Relaxed structures from a DFT study of a free-standing (101) film of 8 cation layers cut from polar orthorhombic (Pca21) Hf0.5Zr0.5O2; polar axis c, Hf and Zr in alternate planes, with 3 × (O replaced by 2 F) on each face per 37 Å² cell

They can include metastable forms, forms that only their symmetry keeps from distorting, and reference structures, such as a clean host or a free molecule. Many lattices were held, and may come from another functional. Learned potentials proposed many of the starting structures, and made any amorphous part.

A film (12 F, 8 Hf, 26 O and 8 Zr atoms), relaxed in r2SCAN+rVV10:
54
Lattice="5.0387 0 0 0 7.3042 0 0 0 30.6" pbc="T T F"
F 0.899 4.25 7.02
F 1.255 7.256 7.108
F 4.206 1.007 8.756
Zr 0.97 4.112 8.901
F 2.484 5.728 8.869
Hf 1.066 0.263 8.951
O 1.77 2.179 9.025
O 4.188 3.676 9.481
O 0.125 5.968 9.73
Zr 3.268 2.179 10.457
O 2.417 0.107 10.689
O 2.044 3.986 10.828
Hf 3.509 5.585 10.843
F 0.169 1.349 10.937
F 4.503 4.003 11.938
O 2.669 2.037 12.43
O 4.621 6.527 12.388
Zr 1.278 0.299 12.649
O 2.31 5.617 12.696
Hf 1.4 3.698 12.861
O 0.333 2.026 13.417
Zr 3.743 5.732 14.314
O 2.419 0.253 14.355
O 0.378 4.605 14.405
O 2.733 3.656 14.494
Hf 3.767 1.824 14.674
O 4.897 0.032 15.004
O 2.782 5.729 16.143
O 4.842 2.567 16.212
Zr 1.379 3.829 16.261
O 2.465 1.737 16.415
Hf 1.394 7.264 16.397
O 0.371 5.481 16.978
O 2.654 3.804 17.811
O 0.242 0.604 17.949
Zr 3.766 1.988 18.212
Hf 3.782 5.409 18.226
O 2.688 7.202 18.295
O 4.987 3.606 18.703
Zr 1.267 0.089 19.814
O 2.378 2.103 19.81
O 4.845 5.967 19.91
O 2.406 5.162 20.052
O 4.921 1.562 20.329
Hf 1.053 3.657 20.368
F 4.044 3.632 21.256
O 2.417 0.018 21.529
Hf 3.52 1.672 21.838
Zr 3.676 5.685 21.772
F 0.709 4.986 22.02
F 1.706 2.69 22.122
F 4.734 0.034 22.42
F 3.136 5.034 23.449
F 3.981 2.229 23.58

A film (12 F, 8 Hf, 26 O and 8 Zr atoms), relaxed in r2SCAN+rVV10:
54
Lattice="5.0387 0 0 0 7.3042 0 0 0 30.8" pbc="T T F"
F 0.895 4.284 7.011
F 1.233 7.273 7.097
F 4.172 1.02 8.738
Hf 1.032 0.282 8.937
Zr 0.939 4.132 8.892
F 2.453 5.751 8.866
O 1.736 2.196 9.012
O 4.152 3.692 9.448
O 0.097 5.988 9.736
Zr 3.236 2.206 10.441
O 2.388 0.131 10.677
O 2.01 4.002 10.815
Hf 3.473 5.608 10.843
F 0.135 1.368 10.914
F 4.46 4.01 11.903
O 2.634 2.056 12.422
O 4.57 6.558 12.402
Zr 1.25 0.304 12.609
O 2.263 5.63 12.683
Hf 1.339 3.714 12.853
O 0.28 2.018 13.397
O 2.324 0.277 14.342
Zr 3.669 5.756 14.347
O 0.296 4.611 14.377
O 2.653 3.662 14.473
Hf 3.684 1.836 14.598
O 4.76 0.073 15.114
O 2.573 5.678 16.054
O 4.712 2.633 16.171
Zr 1.315 3.874 16.25
O 2.321 1.796 16.388
Hf 1.29 7.242 16.484
O 0.189 5.474 16.942
Zr 3.716 1.91 18.005
O 2.356 3.978 18.02
O 0.237 0.624 18.111
O 2.666 7.099 18.23
Hf 3.817 5.388 18.409
O 4.82 3.478 18.749
O 2.413 2.015 19.502
O 0.106 5.825 19.862
Zr 1.481 0.12 20.03
Hf 1.332 3.608 20.048
O 2.66 5.204 20.315
O 0.359 1.699 20.806
O 3.135 0.308 21.209
F 4.939 3.961 21.631
F 2.432 2.985 21.891
Zr 3.961 5.903 21.895
F 0.877 6.611 22.034
Hf 4.085 1.901 22.267
F 3.131 4.985 23.331
F 4.042 0.201 23.398
F 5.029 2.526 23.789

A film (12 F, 8 Hf, 26 O and 8 Zr atoms), relaxed in r2SCAN+rVV10:
54
Lattice="5.0387 0 0 0 7.3042 0 0 0 31.1" pbc="T T F"
F 1.311 0.169 7.013
F 1.334 4.256 7.003
F 4.243 1.026 8.676
F 4.153 3.535 8.703
F 2.505 5.865 8.758
Hf 1.141 0.301 8.876
Zr 1.066 4.186 8.861
O 1.765 2.231 9.083
O 0.108 5.951 9.516
Zr 3.419 2.287 10.369
O 2.289 4.146 10.593
O 2.502 0.174 10.653
F 0.149 1.146 10.825
Hf 3.634 5.686 10.847
O 4.76 3.833 11.184
O 2.588 2.187 12.223
O 4.742 6.422 12.386
Zr 1.357 0.345 12.52
Hf 1.262 3.766 12.605
O 2.345 5.603 12.636
O 0.283 2 13.247
O 2.517 0.364 14.14
O 0.229 4.474 14.239
Zr 3.703 5.766 14.299
O 2.642 3.639 14.415
Hf 3.781 1.917 14.549
O 4.867 0.064 15.028
O 2.47 5.752 15.898
Zr 1.357 3.864 16.119
O 4.795 2.555 16.181
O 2.358 1.735 16.336
Hf 1.245 7.264 16.487
O 0.14 5.424 16.857
O 2.505 3.935 17.811
Zr 3.671 1.948 17.994
O 0.182 0.557 18.162
O 2.635 7.034 18.222
Hf 3.851 5.345 18.388
O 4.861 3.438 18.772
O 2.353 2.028 19.476
O 0.208 5.728 19.831
Zr 1.409 0.141 19.942
Hf 1.259 3.615 20.185
O 2.767 5.064 20.322
F 3.285 0.197 20.906
O 0.363 1.654 20.859
O 0.044 3.968 21.805
Zr 4.088 5.74 21.853
F 0.997 6.663 21.94
F 2.507 2.747 22.004
Hf 4.341 2.131 22.454
F 4 0.216 23.155
F 3.108 4.971 23.297
F 0.181 2.426 24.097
